Relaxed structures: P4/nmm PbClF(001) on P4/nmm SnO(001)

4 cells of PbClF(001) on 5 of SnO(001), with [010] along [120]; the film is strained by +3.9% and +3.9% in the plane and −4.8% along its normal. The learned potential PET-MAD placed the film on the substrate, for up to three pairs of terminations. DFT then relaxed up to 6 Å on each side of the interface, with the rest of the substrate held and the rest of the film rigid, and the same atoms of each slab alone.

The interface (24 Cl, 24 F, 50 O, 24 Pb and 50 Sn atoms), relaxed in r2SCAN+rVV10:
172
Lattice="3.7972 7.5945 0 -7.5945 3.7972 0 0 0 57.6" pbc="T T F"
Sn -3.802 1.901 7.044
Sn -0.005 1.901 7.044
Sn -3.802 5.698 7.044
Sn -0.005 5.698 7.044
Sn -3.802 9.496 7.044
O -0.006 0.004 8.206
O -1.905 1.902 8.206
O -3.803 3.801 8.206
O -0.006 3.801 8.206
O -5.702 5.699 8.206
O -1.905 5.699 8.206
O 1.892 5.699 8.206
O -3.803 7.598 8.206
O -0.006 7.598 8.206
O -1.905 9.496 8.206
Sn -5.7 3.8 9.358
Sn -1.903 3.8 9.358
Sn 1.894 3.8 9.358
Sn -1.903 7.598 9.358
Sn 1.894 7.598 9.358
Sn -3.797 1.899 11.95
Sn 0 1.899 11.95
Sn -3.797 5.696 11.95
Sn 0 5.696 11.95
Sn -3.797 9.493 11.95
O 0 0 13.101
O -1.899 1.899 13.101
O -3.797 3.797 13.101
O 0 3.797 13.101
O -5.696 5.696 13.101
O -1.899 5.696 13.101
O 1.899 5.696 13.101
O -3.797 7.594 13.101
O 0 7.594 13.101
O -1.899 9.493 13.101
Sn -5.696 3.797 14.253
Sn -1.899 3.797 14.253
Sn 1.899 3.797 14.253
Sn -1.899 7.594 14.253
Sn 1.899 7.594 14.253
Sn -3.797 1.899 16.721
Sn 0 1.899 16.721
Sn -3.797 5.696 16.721
Sn 0 5.696 16.721
Sn -3.797 9.493 16.721
O 0 0 17.872
O -1.899 1.899 17.872
O -3.797 3.797 17.872
O 0 3.797 17.872
O -5.696 5.696 17.872
O -1.899 5.696 17.872
O 1.899 5.696 17.872
O -3.797 7.594 17.872
O 0 7.594 17.872
O -1.899 9.493 17.872
Sn -5.696 3.797 19.024
Sn -1.899 3.797 19.024
Sn 1.899 3.797 19.024
Sn -1.899 7.594 19.024
Sn 1.899 7.594 19.024
Sn -3.797 1.899 21.491
Sn 0 1.899 21.491
Sn -3.797 5.696 21.491
Sn 0 5.696 21.491
Sn -3.797 9.493 21.491
O 0 0 22.643
O -1.899 1.899 22.643
O -3.797 3.797 22.643
O 0 3.797 22.643
O -5.696 5.696 22.643
O -1.899 5.696 22.643
O 1.899 5.696 22.643
O -3.797 7.594 22.643
O 0 7.594 22.643
O -1.899 9.493 22.643
Sn -5.696 3.797 23.795
Sn -1.899 3.797 23.795
Sn 1.899 3.797 23.795
Sn -1.899 7.594 23.795
Sn 1.899 7.594 23.795
Sn 0.022 1.946 26.329
Sn -3.808 5.704 26.341
Sn -0.004 5.657 26.331
Sn -3.751 9.47 26.332
Sn -0.04 9.494 26.327
O -1.917 1.916 27.422
O -7.564 3.819 27.416
O 1.934 5.68 27.437
O -0.004 7.562 27.446
O -3.851 3.803 27.474
O -1.911 5.655 27.478
O -5.691 5.752 27.514
O -3.758 7.585 27.515
O 0.003 3.807 27.561
O -1.894 9.474 27.56
Sn -1.944 3.776 28.642
Sn 1.919 7.599 28.574
Sn -5.718 3.827 28.651
Sn -1.869 7.545 28.659
Sn -5.662 7.629 28.671
Cl -3.978 5.62 31.849
Cl -0.191 3.715 31.955
Cl -2.139 9.432 31.95
Cl 1.625 7.505 32.121
Pb -3.16 2.954 32.934
Pb -1.344 6.77 32.895
Pb -5.173 8.521 32.927
Pb -6.98 4.726 32.969
F -1.191 1.876 34.337
F -4.994 3.78 34.314
F -2.198 4.701 34.324
F -5.956 6.585 34.322
F -3.112 7.546 34.328
F -0.316 8.526 34.342
F -4.046 10.418 34.348
F 0.696 5.607 34.359
Pb -0.304 3.78 35.737
Pb 1.592 7.575 35.677
Pb -2.198 9.48 35.733
Pb -4.084 5.687 35.754
Cl -3.105 2.801 36.711
Cl -6.903 4.699 36.711
Cl -1.207 6.598 36.711
Cl -5.004 8.496 36.711
Cl -0.257 3.751 38.793
Cl -4.054 5.649 38.793
Cl 1.641 7.548 38.793
Cl -2.156 9.447 38.793
Pb -3.108 2.804 39.779
Pb -6.905 4.702 39.779
Pb -1.21 6.601 39.779
Pb -5.007 8.499 39.779
F -1.203 1.854 41.177
F -5 3.753 41.177
F -2.152 4.702 41.176
F 0.696 5.652 41.177
F -5.949 6.601 41.176
F -3.101 7.55 41.177
F -0.254 8.499 41.176
F -4.051 10.398 41.176
Pb -0.258 3.754 42.571
Pb -4.055 5.653 42.571
Pb 1.64 7.552 42.571
Pb -2.157 9.45 42.571
Cl -3.105 2.801 43.56
Cl -6.903 4.699 43.56
Cl -1.207 6.598 43.56
Cl -5.004 8.496 43.56
Cl -0.257 3.751 45.641
Cl -4.054 5.649 45.641
Cl 1.641 7.548 45.641
Cl -2.156 9.447 45.641
Pb -3.183 2.785 46.656
Pb -6.98 4.684 46.656
Pb -1.284 6.582 46.656
Pb -5.082 8.481 46.656
F -1.224 1.874 48.057
F -5.021 3.773 48.057
F -2.161 4.681 48.057
F 0.674 5.671 48.057
F -5.959 6.58 48.057
F -3.123 7.57 48.057
F -0.263 8.478 48.057
F -4.06 10.377 48.057
Pb -0.476 3.689 49.494
Pb -4.273 5.587 49.494
Pb 1.423 7.486 49.494
Pb -2.374 9.385 49.494
Cl -3.024 2.83 50.525
Cl -6.821 4.729 50.525
Cl -1.125 6.627 50.525
Cl -4.922 8.526 50.525

The strained slab of P4/nmm PbClF(001) alone (24 Cl, 24 F and 24 Pb atoms), relaxed in r2SCAN+rVV10:
72
Lattice="3.7972 7.5945 0 -7.5945 3.7972 0 0 0 32" pbc="T T F"
Cl -0.153 3.766 6.696
Cl -3.952 5.666 6.701
Cl 1.746 7.563 6.7
Cl -2.054 9.461 6.699
Pb -3.311 2.739 7.721
Pb -7.108 4.638 7.721
Pb -1.413 6.537 7.724
Pb -5.21 8.436 7.72
F -1.194 1.822 9.137
F -4.992 3.72 9.137
F -2.161 4.715 9.14
F 0.706 5.617 9.14
F -5.959 6.616 9.138
F -3.095 7.52 9.139
F -0.262 8.516 9.14
F -4.059 10.412 9.138
Pb -0.325 3.728 10.536
Pb -4.121 5.628 10.534
Pb 1.575 7.527 10.535
Pb -2.223 9.425 10.536
Cl -3.086 2.792 11.534
Cl -6.883 4.691 11.534
Cl -1.187 6.589 11.534
Cl -4.984 8.488 11.534
Cl -0.237 3.742 13.615
Cl -4.035 5.641 13.615
Cl 1.661 7.54 13.615
Cl -2.136 9.438 13.615
Pb -3.088 2.795 14.601
Pb -6.886 4.694 14.601
Pb -1.19 6.592 14.601
Pb -4.987 8.491 14.601
F -1.183 1.846 16
F -4.98 3.745 16
F -2.132 4.694 15.999
F 0.716 5.643 16
F -5.93 6.592 15.999
F -3.082 7.542 16
F -0.234 8.491 15.999
F -4.031 10.389 15.999
Pb -0.238 3.746 17.394
Pb -4.036 5.644 17.394
Pb 1.66 7.543 17.394
Pb -2.137 9.442 17.394
Cl -3.086 2.792 18.382
Cl -6.883 4.691 18.382
Cl -1.187 6.589 18.382
Cl -4.984 8.488 18.382
Cl -0.237 3.742 20.464
Cl -4.035 5.641 20.464
Cl 1.661 7.54 20.464
Cl -2.136 9.438 20.464
Pb -3.163 2.777 21.478
Pb -6.96 4.675 21.478
Pb -1.264 6.574 21.478
Pb -5.062 8.473 21.478
F -1.204 1.866 22.879
F -5.002 3.764 22.879
F -2.142 4.673 22.879
F 0.694 5.663 22.879
F -5.939 6.571 22.879
F -3.103 7.562 22.879
F -0.243 8.47 22.879
F -4.04 10.368 22.879
Pb -0.456 3.68 24.317
Pb -4.253 5.579 24.317
Pb 1.443 7.478 24.317
Pb -2.355 9.376 24.317
Cl -3.004 2.821 25.347
Cl -6.801 4.72 25.347
Cl -1.105 6.619 25.347
Cl -4.903 8.517 25.347
